Relaxed structures from a DFT study of an N vacancy near the interface of Si3N4 on the polar faces of GaN

They can include metastable forms and reference structures, such as a clean host or a free molecule. Learned potentials proposed many of the starting structures, and made any amorphous part.

A periodic cell (Ga75H21N145Si50, charge -3), relaxed in r2SCAN:
291
Lattice="11.4786 0 0 -0.4415 11.4701 0 -0.2932 -0.2245 23.9293" pbc="T T T"
H 7.214 10.298 0.013
N 10.163 1.215 0.424
N 0.02 6.605 0.547
N 9.166 4.393 0.677
N 1.681 0.419 0.818
N 6.983 1.956 0.773
N 3.828 2.705 0.821
N 0.751 3.549 0.83
N 6.122 4.972 0.754
N 3.049 5.768 0.843
N 2.158 8.845 0.817
N 10.532 9.62 0.767
N 4.297 11.088 0.776
N 8.291 7.35 0.914
N 5.253 8.071 0.876
N 7.406 10.396 0.999
Ga 8.729 2.482 1.254
Ga 10.125 7.827 1.348
Ga 9.227 10.964 1.308
Ga 0.393 1.66 1.356
Ga 5.685 3.16 1.401
Ga 10.934 4.856 1.425
Ga 4.741 6.254 1.408
Ga 1.774 7.017 1.36
Ga 0.831 10.172 1.378
Ga 6.524 0.272 1.451
Ga 3.362 0.895 1.45
Ga 2.574 4.078 1.454
Ga 7.837 5.554 1.456
Ga 3.906 9.332 1.482
Ga 6.986 8.608 1.552
N 0.35 1.733 3.328
N 8.784 2.501 3.264
N 10.958 4.823 3.34
N 1.686 7.083 3.34
N 10.097 7.842 3.304
N 0.808 10.117 3.349
N 9.212 10.932 3.285
N 6.525 0.195 3.397
N 3.466 0.945 3.395
N 5.645 3.256 3.357
N 2.562 3.998 3.395
N 7.865 5.548 3.372
N 4.805 6.312 3.374
N 3.901 9.361 3.398
N 6.991 8.61 3.453
Ga 1.674 0.444 3.987
Ga 10.081 1.233 3.984
Ga 7.006 1.995 3.966
Ga 3.893 2.731 4.024
Ga 0.795 3.501 3.997
Ga 9.2 4.263 3.985
Ga 6.095 5.025 4.017
Ga 3.015 5.802 3.982
Ga -0.061 6.595 4.011
Ga 8.343 7.334 4.015
Ga 2.114 8.856 4.015
Ga 10.521 9.642 3.973
Ga 7.452 10.425 4.006
Ga 5.22 8.08 4.053
Ga 4.337 11.154 4.051
N 10.09 1.223 5.949
N 7 1.988 5.934
N 9.209 4.276 5.936
N 3.018 5.804 5.944
N 10.526 9.646 5.932
N 1.686 0.455 5.955
N 3.899 2.744 5.974
N 0.808 3.509 5.951
N 6.11 5.033 5.958
N -0.069 6.581 5.957
N 8.335 7.343 5.954
N 5.222 8.096 5.986
N 2.128 8.873 5.963
N 7.45 10.413 5.957
N 4.34 11.159 5.993
Ga 6.557 0.208 6.6
Ga 3.443 0.965 6.619
Ga 0.376 1.73 6.621
Ga 8.76 2.492 6.583
Ga 5.669 3.246 6.595
Ga 2.572 4.023 6.601
Ga 10.976 4.787 6.588
Ga 7.879 5.555 6.567
Ga 4.78 6.301 6.598
Ga 1.707 7.085 6.592
Ga 10.096 7.876 6.597
Ga 7 8.626 6.577
Ga 3.89 9.372 6.609
Ga 0.805 10.151 6.618
Ga 9.214 10.912 6.608
N 8.758 2.504 8.538
N 5.664 3.248 8.548
N 10.991 4.795 8.543
N 7.873 5.574 8.507
N 4.785 6.298 8.545
N 1.714 7.093 8.536
N 10.1 7.909 8.547
N 6.994 8.633 8.521
N 3.89 9.363 8.55
N 6.548 0.2 8.563
N 3.445 0.973 8.575
N 0.392 1.735 8.595
N 2.576 4.026 8.562
N 0.815 10.155 8.589
N 9.214 10.915 8.571
Ga 9.203 4.309 9.123
Ga -0.063 6.608 9.129
Ga 8.33 7.362 9.129
Ga 5.234 8.09 9.141
Ga 10.09 1.234 9.188
Ga 6.994 1.987 9.184
Ga 3.895 2.755 9.218
Ga 0.833 3.519 9.244
Ga 6.123 5.029 9.164
Ga 3.014 5.807 9.199
Ga 2.13 8.867 9.219
Ga 7.447 10.401 9.191
Ga 4.319 11.149 9.173
Ga 1.706 0.448 9.283
Ga 10.546 9.682 9.284
N -0.074 6.643 11.048
N 8.338 7.386 11.049
N 10.077 1.255 11.127
N 9.198 4.354 11.05
N 6.136 5.003 11.119
N 3.012 5.814 11.147
N 5.252 8.058 11.075
N 4.286 11.107 11.108
N 7.003 1.976 11.154
N 3.9 2.766 11.172
N 0.835 3.539 11.249
N 2.147 8.843 11.175
N 7.442 10.397 11.162
N 1.722 0.435 11.264
N 10.561 9.746 11.321
Ga 10.962 4.877 11.646
Ga 6.489 0.165 11.699
Ga 8.787 2.574 11.685
Ga 7.869 5.63 11.72
Ga 4.8 6.277 11.727
Ga 10.085 7.91 11.739
Ga 6.994 8.596 11.728
Ga 3.936 9.297 11.736
Ga 5.672 3.231 11.768
Ga 1.663 7.057 11.786
Ga 3.493 0.971 11.866
Ga 0.361 1.718 11.851
Ga 2.613 4.064 11.924
Ga 9.146 11.012 11.864
Ga 0.927 10.114 12.018
H 3.759 1.116 13.435
H 0.234 1.538 13.395
N 6.167 0.017 13.535
N 9.005 2.963 13.534
N 10.796 5.212 13.586
N 8.077 5.764 13.643
N 5.006 6.142 13.631
N 9.973 7.819 13.644
N 6.965 8.272 13.621
N 1.373 7.121 13.693
N 4.052 8.717 13.703
N 5.607 3.168 13.847
N 2.973 4.286 13.799
N 9.096 0.038 13.9
H -0.004 4.55 13.993
N 1.549 9.798 13.959
H 6.577 3.428 14.061
Si 9.167 4.577 14.078
H 4.217 9.649 14.111
Si 8.377 7.409 14.168
Si -0.227 6.846 14.261
Si 5.454 7.658 14.252
H 0.474 2.659 14.438
Si 4.579 4.666 14.352
Si 2.382 8.314 14.421
H 9.374 10.992 14.453
Si 5.659 1.351 14.558
Si 7.039 11.212 14.591
Si 8.894 1.732 14.694
N 0.577 3.399 15.14
N 7.314 1.413 15.251
Si 2.196 3.914 15.263
Si 0.918 10.526 15.303
N 1.562 0.737 15.541
N 9.229 4.312 15.744
N 10.685 10.617 15.705
N 4.712 0.489 15.842
N 3.36 2.739 15.849
N 10.147 1.825 15.906
N 8.442 7.817 15.882
N 6.785 10.236 15.913
N -0.381 6.792 16.024
N 5.6 7.786 15.969
N 2.801 8.019 16.047
N 4.745 4.818 16.082
Si 10.647 3.45 16.165
Si -0.066 0.777 16.292
Si 3.075 1.159 16.26
H 9.062 5.094 16.363
N 1.977 5.26 16.395
Si 7.025 8.621 16.445
Si 9.795 7.576 16.909
Si 5.346 10.821 16.867
H 6.433 2.057 17.047
Si 4.544 3.329 16.973
Si 4.253 8.161 17.022
N 1.27 9.925 16.96
Si 3.496 5.414 17.18
Si 0.523 5.745 17.153
Si -0.378 10.176 17.331
N 11.091 4.2 17.609
N 5.709 2.352 17.709
Si 2.359 8.91 17.728
H 6.811 6.047 17.828
N 2.65 1.328 17.918
N -0.137 0.302 18.019
N 10.282 8.902 17.983
N 9.398 6.413 18.091
N 4.098 6.677 18.106
N 7.012 0.199 18.2
N 3.503 3.999 18.185
N 7.095 8.793 18.162
H 2.186 0.548 18.358
H 8.755 2.103 18.615
N 0.626 6.731 18.599
Si 7.92 5.982 18.792
Si 2.68 2.721 18.913
Si 7.412 10.378 18.902
Si 10.059 3.874 19.04
Si 5.977 1.253 19.124
N 9.643 2.195 19.105
N 8.347 4.415 19.333
Si 10.371 0.68 19.425
Si 10.57 6.496 19.362
N 1.952 8.799 19.499
N 9.009 10.658 19.552
Si 6.502 8.136 19.707
Si 10.123 9.286 19.707
Si 4.263 6.269 19.801
N 4.979 -0.089 19.909
N 1.287 3.005 19.935
N 3.778 2.298 20.14
N 10.927 4.962 20.067
Si 1.568 7.221 20.054
N 5.423 4.892 20.167
N 7.493 6.862 20.238
N 2.557 5.825 20.315
N 9.914 7.738 20.331
N 4.887 7.94 20.256
N 6.649 9.755 20.323
N 6.383 2.463 20.362
Si 7.101 4.025 20.43
N 2.137 0.292 20.506
Si 1.118 4.616 20.615
Si 4.882 3.356 20.747
Si 1.667 10.045 20.687
Si 3.779 0.721 20.769
Si 4.784 9.736 20.807
N -0.08 9.879 20.761
Si 1.134 1.588 21.037
N 10.991 0.951 21.122
H -0.448 10.722 21.214
Si 8.691 7.351 21.471
N 0.683 7.328 21.639
H 0.162 8.207 21.599
N 3.14 9.874 21.709
Si 7.266 10.087 21.918
N 8.363 0.275 22.143
N 7.351 4.286 22.166
N 0.75 4.796 22.319
N 8.206 8.731 22.313
N 4.088 0.932 22.449
N 4.509 3.63 22.406
N 9.527 6 22.365
N 5.534 10.148 22.404
H 7.572 0.806 22.529
Si 9.809 1.242 22.502
N 1.673 2.289 22.521
N 10.104 3.019 22.515
H 5.491 6.108 22.553
Si -0.189 6.198 22.678
Si 8.951 4.373 22.838
Si 5.778 4.711 22.937
Si 3.425 2.393 23.03
Si 0.366 3.322 23.042
Si 4.054 10.828 22.963
H 1.923 8.616 23.725
H 10.173 9.383 23.674
H 7.944 7.28 23.833
H 4.998 7.9 23.786

A periodic cell (Ga75H21N145Si50, charge -2, net moment 1 μB), relaxed in r2SCAN:
291
Lattice="11.4786 0 0 -0.4415 11.4701 0 -0.2932 -0.2245 23.9293" pbc="T T T"
H 7.216 10.303 0.017
N 10.159 1.219 0.437
N 0.017 6.605 0.556
N 9.168 4.393 0.686
N 1.68 0.421 0.828
N 6.985 1.958 0.785
N 3.83 2.705 0.826
N 0.752 3.55 0.836
N 6.122 4.975 0.757
N 2.158 8.846 0.822
N 10.531 9.621 0.772
N 4.298 11.09 0.78
N 3.048 5.769 0.852
N 8.292 7.349 0.919
N 5.254 8.073 0.881
N 7.407 10.398 1.004
Ga 8.731 2.486 1.253
Ga 10.124 7.828 1.348
Ga 9.226 10.964 1.308
Ga 3.364 0.897 1.449
Ga 0.394 1.664 1.358
Ga 5.684 3.164 1.399
Ga 10.936 4.857 1.425
Ga 4.742 6.255 1.406
Ga 1.773 7.018 1.361
Ga 0.832 10.173 1.378
Ga 6.523 0.271 1.45
Ga 2.575 4.077 1.455
Ga 7.835 5.554 1.456
Ga 3.907 9.334 1.482
Ga 6.988 8.609 1.552
N 0.35 1.734 3.332
N 8.787 2.501 3.266
N 10.959 4.824 3.341
N 1.685 7.084 3.344
N 10.098 7.842 3.306
N 9.213 10.933 3.287
N 6.526 0.195 3.398
N 3.466 0.945 3.397
N 5.646 3.257 3.359
N 2.563 3.998 3.397
N 7.866 5.548 3.374
N 4.806 6.314 3.375
N 3.902 9.361 3.401
N 0.808 10.118 3.351
N 6.993 8.61 3.454
Ga 1.675 0.444 3.985
Ga 10.083 1.232 3.986
Ga 7.006 1.995 3.961
Ga 3.894 2.732 4.023
Ga 0.797 3.503 3.995
Ga 9.201 4.263 3.983
Ga 6.095 5.027 4.015
Ga 3.017 5.802 3.979
Ga -0.06 6.597 4.012
Ga 8.343 7.333 4.013
Ga 2.115 8.857 4.015
Ga 10.522 9.643 3.971
Ga 7.451 10.425 4.003
Ga 5.221 8.081 4.051
Ga 4.337 11.154 4.05
N 10.089 1.223 5.949
N 7.001 1.989 5.929
N 0.807 3.51 5.948
N 9.209 4.277 5.932
N 3.018 5.805 5.942
N 10.524 9.647 5.929
N 1.685 0.456 5.953
N 3.899 2.744 5.972
N 6.11 5.034 5.956
N -0.07 6.583 5.957
N 8.336 7.344 5.952
N 5.222 8.096 5.984
N 2.127 8.874 5.962
N 7.45 10.414 5.953
N 4.34 11.159 5.992
Ga 6.557 0.209 6.597
Ga 3.443 0.966 6.617
Ga 0.377 1.731 6.618
Ga 8.76 2.493 6.581
Ga 5.669 3.246 6.592
Ga 2.573 4.024 6.599
Ga 10.976 4.788 6.586
Ga 7.878 5.555 6.564
Ga 4.779 6.301 6.596
Ga 1.708 7.085 6.59
Ga 10.096 7.878 6.596
Ga 7 8.626 6.574
Ga 3.89 9.372 6.607
Ga 0.804 10.15 6.615
Ga 9.213 10.912 6.607
N 8.759 2.504 8.532
N 5.665 3.246 8.542
N 10.991 4.794 8.537
N 7.874 5.573 8.502
N 4.786 6.296 8.54
N 1.714 7.093 8.532
N 10.101 7.91 8.544
N 6.995 8.633 8.516
N 3.891 9.362 8.545
N 6.549 0.2 8.557
N 3.445 0.972 8.569
N 0.391 1.735 8.588
N 2.576 4.025 8.556
N 0.813 10.152 8.583
N 9.214 10.914 8.566
Ga 9.203 4.309 9.122
Ga -0.063 6.607 9.128
Ga 8.329 7.362 9.128
Ga 5.234 8.089 9.139
Ga 10.09 1.234 9.186
Ga 6.994 1.987 9.182
Ga 3.896 2.755 9.216
Ga 0.833 3.52 9.241
Ga 6.123 5.028 9.162
Ga 3.015 5.806 9.198
Ga 2.131 8.867 9.217
Ga 7.446 10.4 9.19
Ga 4.319 11.149 9.17
Ga 1.705 0.446 9.277
Ga 10.545 9.682 9.285
N 9.198 4.354 11.045
N -0.075 6.643 11.043
N 8.337 7.386 11.044
N 10.076 1.255 11.121
N 7.002 1.977 11.147
N 6.135 5.002 11.113
N 3.012 5.813 11.142
N 5.25 8.058 11.069
N 4.286 11.107 11.102
N 1.717 0.431 11.249
N 3.899 2.765 11.166
N 0.833 3.539 11.24
N 2.145 8.844 11.169
N 7.44 10.397 11.156
N 10.557 9.745 11.315
Ga 10.961 4.877 11.648
Ga 6.488 0.166 11.699
Ga 8.786 2.574 11.684
Ga 7.868 5.63 11.72
Ga 4.799 6.276 11.727
Ga 10.084 7.907 11.74
Ga 6.992 8.595 11.727
Ga 3.936 9.298 11.735
Ga 0.361 1.717 11.846
Ga 5.67 3.229 11.769
Ga 1.662 7.057 11.784
Ga 3.487 0.968 11.862
Ga 2.614 4.063 11.924
Ga 9.142 11.014 11.864
Ga 0.927 10.113 12.016
H 3.711 1.098 13.426
H 0.242 1.526 13.387
N 6.169 0.023 13.533
N 9.008 2.961 13.529
N 10.797 5.211 13.583
N 8.078 5.763 13.639
N 5.006 6.143 13.627
N 9.973 7.819 13.64
N 6.965 8.273 13.617
N 1.372 7.121 13.687
N 4.051 8.721 13.695
N 5.61 3.166 13.842
N 2.974 4.285 13.795
N 9.102 0.031 13.888
N 1.541 9.799 13.95
H -0.004 4.548 13.994
H 6.579 3.431 14.055
Si 9.168 4.576 14.076
H 4.216 9.652 14.107
Si 8.377 7.409 14.168
Si -0.226 6.846 14.261
Si 5.453 7.659 14.251
H 0.476 2.657 14.442
Si 4.578 4.667 14.353
Si 2.381 8.315 14.415
H 9.379 10.988 14.447
Si 5.676 1.354 14.568
Si 7.044 11.207 14.587
Si 8.903 1.731 14.691
N 0.577 3.402 15.137
N 7.326 1.41 15.251
Si 2.196 3.914 15.262
Si 0.915 10.526 15.3
N 1.563 0.737 15.542
N 9.231 4.311 15.741
N 10.682 10.619 15.705
N 4.718 0.494 15.84
N 3.361 2.741 15.848
N 10.151 1.825 15.904
N 8.441 7.815 15.88
N 6.788 10.235 15.911
N -0.382 6.792 16.022
N 5.599 7.788 15.966
N 2.802 8.022 16.039
N 4.745 4.818 16.081
Si 10.648 3.45 16.166
Si -0.064 0.777 16.295
Si 3.077 1.16 16.259
H 9.057 5.09 16.362
N 1.977 5.261 16.393
Si 7.025 8.62 16.446
Si 9.794 7.574 16.909
Si 5.349 10.823 16.867
Si 4.544 3.33 16.975
Si 4.249 8.159 17.018
N 1.266 9.921 16.956
H 6.438 2.062 17.056
Si 3.495 5.414 17.181
Si 0.524 5.745 17.153
Si -0.381 10.173 17.331
N 11.091 4.199 17.61
N 5.71 2.354 17.713
Si 2.357 8.911 17.73
H 6.808 6.045 17.833
N 2.652 1.328 17.919
N -0.136 0.3 18.023
N 10.28 8.9 17.984
N 9.398 6.411 18.091
N 4.096 6.678 18.106
N 7.01 0.197 18.201
N 3.502 3.999 18.187
N 7.093 8.792 18.163
H 2.188 0.547 18.358
H 8.757 2.103 18.623
N 0.626 6.732 18.6
Si 7.92 5.98 18.794
Si 2.68 2.721 18.916
Si 7.412 10.377 18.904
Si 10.062 3.873 19.043
Si 5.977 1.252 19.127
N 9.645 2.194 19.113
N 8.349 4.414 19.338
Si 10.371 0.678 19.428
Si 10.57 6.496 19.362
N 1.953 8.801 19.502
N 9.009 10.657 19.557
Si 6.501 8.134 19.708
Si 10.123 9.284 19.708
Si 4.261 6.269 19.801
N 4.98 -0.09 19.915
N 1.286 3.004 19.941
N 3.776 2.299 20.144
N 10.928 4.963 20.071
Si 1.568 7.222 20.056
N 5.423 4.893 20.173
N 7.494 6.862 20.241
N 2.555 5.826 20.319
N 9.915 7.737 20.334
N 4.886 7.94 20.258
N 6.65 9.753 20.326
N 6.383 2.462 20.367
Si 7.102 4.024 20.432
N 2.137 0.292 20.513
Si 1.119 4.618 20.617
Si 4.882 3.356 20.749
Si 1.667 10.044 20.691
Si 3.779 0.722 20.772
Si 4.784 9.733 20.809
N -0.08 9.878 20.764
Si 1.135 1.588 21.042
N 10.989 0.95 21.135
H -0.45 10.719 21.219
Si 8.691 7.351 21.472
N 0.683 7.331 21.647
H 0.161 8.209 21.604
N 3.139 9.872 21.717
Si 7.266 10.083 21.921
N 8.364 0.273 22.152
N 7.351 4.285 22.172
N 0.75 4.798 22.325
N 8.207 8.728 22.322
N 4.51 3.631 22.411
N 9.526 6 22.373
N 5.536 10.145 22.41
H 7.569 0.805 22.526
N 4.088 0.932 22.454
Si 9.804 1.247 22.501
N 1.672 2.288 22.53
N 10.104 3.019 22.525
H 5.492 6.114 22.56
Si -0.19 6.199 22.679
Si 8.951 4.375 22.841
Si 5.777 4.714 22.936
Si 3.426 2.394 23.031
Si 0.368 3.324 23.045
Si 4.055 10.827 22.963
H 1.923 8.616 23.729
H 10.169 9.381 23.68
H 7.947 7.281 23.838
H 4.999 7.904 23.791

A periodic cell (Ga75H21N145Si50, charge +1), relaxed in r2SCAN:
291
Lattice="11.4786 0 0 -0.4415 11.4701 0 -0.2932 -0.2245 23.9293" pbc="T T T"
H 7.238 10.294 0.019
N 10.161 1.229 0.447
N 0.024 6.613 0.571
N 9.182 4.398 0.689
N 1.684 0.426 0.83
N 6.992 1.958 0.787
N 3.845 2.709 0.83
N 0.763 3.558 0.842
N 6.13 4.974 0.763
N 2.161 8.849 0.838
N 10.536 9.628 0.787
N 4.299 11.087 0.774
N 3.052 5.771 0.853
N 8.302 7.349 0.924
N 5.26 8.073 0.892
N 7.415 10.396 1.007
Ga 8.732 2.491 1.262
Ga 9.23 10.965 1.322
Ga 0.405 1.669 1.368
Ga 5.695 3.163 1.414
Ga 10.946 4.857 1.439
Ga 4.746 6.256 1.417
Ga 1.786 7.022 1.383
Ga 10.127 7.838 1.367
Ga 0.839 10.179 1.391
Ga 6.528 0.268 1.45
Ga 3.368 0.898 1.455
Ga 2.588 4.08 1.468
Ga 7.842 5.555 1.466
Ga 3.913 9.334 1.494
Ga 6.993 8.607 1.561
N 0.352 1.734 3.339
N 8.791 2.498 3.272
N 10.1 7.841 3.319
N 9.215 10.932 3.298
N 6.528 0.191 3.399
N 3.469 0.943 3.402
N 5.651 3.254 3.369
N 2.567 3.996 3.407
N 10.962 4.823 3.351
N 7.87 5.543 3.382
N 4.808 6.31 3.383
N 1.688 7.082 3.359
N 3.904 9.359 3.41
N 0.809 10.118 3.362
N 6.997 8.606 3.463
Ga 1.678 0.443 3.994
Ga 10.087 1.23 3.995
Ga 7.007 1.989 3.965
Ga 3.897 2.728 4.03
Ga 0.801 3.501 4.005
Ga 9.204 4.26 3.991
Ga 6.096 5.024 4.023
Ga 3.02 5.799 3.992
Ga -0.057 6.595 4.025
Ga 8.344 7.329 4.024
Ga 2.116 8.857 4.026
Ga 10.526 9.642 3.982
Ga 7.45 10.421 4.009
Ga 5.222 8.077 4.059
Ga 4.338 11.152 4.057
N 7 1.98 5.932
N 9.207 4.268 5.939
N 10.521 9.641 5.94
N 1.681 0.45 5.963
N 10.087 1.217 5.957
N 3.895 2.736 5.979
N 0.803 3.503 5.958
N 6.106 5.027 5.963
N 3.014 5.799 5.953
N -0.074 6.577 5.969
N 8.335 7.338 5.962
N 5.217 8.09 5.992
N 2.121 8.869 5.973
N 7.446 10.407 5.959
N 4.335 11.153 6
Ga 6.552 0.201 6.6
Ga 3.438 0.959 6.623
Ga 0.373 1.724 6.626
Ga 8.756 2.485 6.588
Ga 5.666 3.237 6.593
Ga 2.57 4.017 6.604
Ga 10.973 4.782 6.594
Ga 7.875 5.547 6.567
Ga 4.776 6.295 6.603
Ga 1.704 7.08 6.599
Ga 10.094 7.872 6.606
Ga 6.994 8.619 6.579
Ga 3.885 9.365 6.615
Ga 0.801 10.145 6.625
Ga 9.207 10.905 6.612
N 8.751 2.489 8.539
N 5.659 3.23 8.544
N 10.985 4.785 8.547
N 7.869 5.559 8.503
N 1.707 7.084 8.543
N 6.982 8.62 8.523
N 6.537 0.186 8.562
N 3.435 0.96 8.579
N 0.383 1.72 8.6
N 2.569 4.013 8.563
N 4.777 6.285 8.55
N 10.097 7.899 8.557
N 3.879 9.351 8.556
N 0.807 10.144 8.599
N 9.204 10.903 8.572
Ga 9.195 4.294 9.123
Ga -0.064 6.597 9.142
Ga 8.32 7.349 9.122
Ga 5.221 8.078 9.145
Ga 10.079 1.221 9.194
Ga 6.984 1.97 9.186
Ga 3.89 2.743 9.213
Ga 0.825 3.507 9.24
Ga 6.116 5.011 9.154
Ga 3.003 5.795 9.2
Ga 2.121 8.854 9.229
Ga 7.433 10.388 9.187
Ga 4.308 11.135 9.173
Ga 1.699 0.437 9.288
Ga 10.534 9.675 9.284
N 9.188 4.333 11.047
N 8.324 7.371 11.04
N 10.06 1.238 11.135
N 6.125 4.979 11.106
N 2.994 5.795 11.148
N -0.072 6.633 11.067
N 5.223 8.046 11.086
N 4.264 11.087 11.113
N 6.985 1.948 11.157
N 3.89 2.746 11.17
N 0.818 3.519 11.242
N 2.126 8.829 11.195
N 7.419 10.381 11.155
N 1.714 0.422 11.284
N 10.539 9.738 11.32
Ga 10.949 4.859 11.641
Ga 6.468 0.141 11.708
Ga 8.765 2.556 11.689
Ga 7.856 5.61 11.7
Ga 4.786 6.248 11.707
Ga 10.069 7.896 11.725
Ga 6.976 8.579 11.712
Ga 5.663 3.21 11.771
Ga 1.667 7.042 11.82
Ga 3.911 9.28 11.751
Ga 3.49 0.96 11.856
Ga 0.342 1.706 11.856
Ga 2.597 4.041 11.911
Ga 9.113 10.998 11.863
Ga 0.902 10.099 12.015
H 0.215 1.508 13.401
N 6.086 -0.068 13.538
H 3.845 1.124 13.461
N 8.938 2.943 13.542
N 10.783 5.189 13.582
N 8.059 5.75 13.618
N 4.984 6.099 13.606
N 9.961 7.808 13.629
N 6.941 8.256 13.605
N 2.961 4.228 13.785
N 1.393 7.101 13.758
N 4.01 8.676 13.782
N 9.017 0.001 13.898
N 5.577 3.12 13.85
H -0.016 4.53 13.985
N 1.496 9.779 13.992
H 6.55 3.348 14.084
Si 9.135 4.559 14.069
Si 8.359 7.387 14.132
H 4.227 9.621 14.139
Si -0.243 6.83 14.237
Si 5.445 7.604 14.222
Si 4.564 4.626 14.335
H 0.437 2.64 14.421
Si 5.55 1.274 14.539
Si 2.345 8.336 14.49
H 9.316 10.983 14.463
Si 6.964 11.156 14.589
Si 8.811 1.702 14.692
N 7.226 1.35 15.245
N 0.562 3.35 15.153
Si 2.192 3.854 15.245
Si 0.801 10.478 15.319
N 1.53 0.668 15.597
N 9.205 4.327 15.74
N 10.558 10.672 15.655
N 3.366 2.677 15.847
N 4.64 0.356 15.914
N 10.076 1.832 15.896
N 5.591 7.684 15.938
N 8.41 7.774 15.853
N 6.666 10.152 15.906
N -0.396 6.794 15.997
Si 10.604 3.439 16.148
N 4.718 4.806 16.07
Si -0.113 0.81 16.271
Si 3.034 1.109 16.309
H 9.033 5.115 16.348
N 1.98 5.243 16.341
N 2.742 8.07 16.26
Si 7 8.55 16.434
Si 9.752 7.557 16.872
N 1.012 9.749 16.944
Si 5.308 10.762 16.887
H 6.388 2.017 17.013
Si 4.524 3.325 16.966
Si 4.323 8.157 16.992
Si 0.504 5.69 17.053
Si 3.483 5.428 17.159
Si -0.593 10.206 17.282
N -0.373 4.206 17.577
N 5.68 2.329 17.687
Si 1.671 8.413 17.691
H 6.878 6.023 17.845
N 2.58 1.344 17.942
N -0.206 0.32 17.995
N 10.116 8.913 17.955
N 9.453 6.41 18.088
N 4.023 6.755 18.104
N 6.854 0.089 18.15
N 3.489 4.025 18.178
N 7.068 8.757 18.152
H 2.066 0.596 18.383
N 0.745 6.924 18.403
H 8.747 2.23 18.797
Si 7.979 5.99 18.822
Si 2.677 2.74 18.925
Si 7.373 10.353 18.877
Si 10.132 3.937 19.048
Si 5.91 1.258 19.11
N 9.701 2.262 19.144
Si 10.657 6.617 19.3
Si 10.36 0.712 19.436
N 8.429 4.446 19.391
N 2.061 8.776 19.414
N 8.964 10.702 19.535
Si 6.52 8.124 19.724
Si 10.078 9.325 19.684
Si 4.312 6.273 19.799
N 4.965 -0.092 19.911
N 1.307 3.03 19.971
N -0.386 5.103 19.958
N 3.834 2.3 20.095
N 5.454 4.901 20.139
N 7.541 6.88 20.249
Si 1.69 7.273 20.207
N 6.422 2.464 20.329
N 2.595 5.838 20.338
N 9.967 7.773 20.328
N 4.906 7.922 20.263
N 6.648 9.752 20.319
Si 7.153 4.017 20.442
N 2.147 0.325 20.506
Si 1.176 4.645 20.639
N -0.036 9.905 20.613
Si 1.71 10.08 20.589
Si 4.92 3.365 20.735
Si 3.787 0.74 20.774
Si 4.792 9.737 20.806
N 10.999 0.935 21.147
Si 1.138 1.599 21.064
H -0.383 10.745 21.102
Si 8.737 7.367 21.472
H 0.202 8.261 21.619
N 0.729 7.386 21.688
N 3.138 9.864 21.666
Si 7.277 10.098 21.917
N 8.366 0.288 22.155
N 7.371 4.285 22.175
N 0.762 4.819 22.325
N 9.565 6.006 22.35
N 8.25 8.758 22.295
N 4.533 3.629 22.393
N 5.535 10.143 22.399
H 7.573 0.814 22.544
N 4.093 0.934 22.45
Si 9.808 1.253 22.519
N 1.69 2.303 22.538
N 10.129 3.031 22.514
H 5.51 6.109 22.554
Si -0.172 6.212 22.709
Si 8.972 4.38 22.848
Si 5.794 4.712 22.948
Si 3.446 2.4 23.041
Si 4.054 10.824 22.959
Si 0.386 3.339 23.055
H 1.925 8.619 23.746
H 10.166 9.387 23.695
H 7.955 7.27 23.842
H 5.005 7.901 23.802
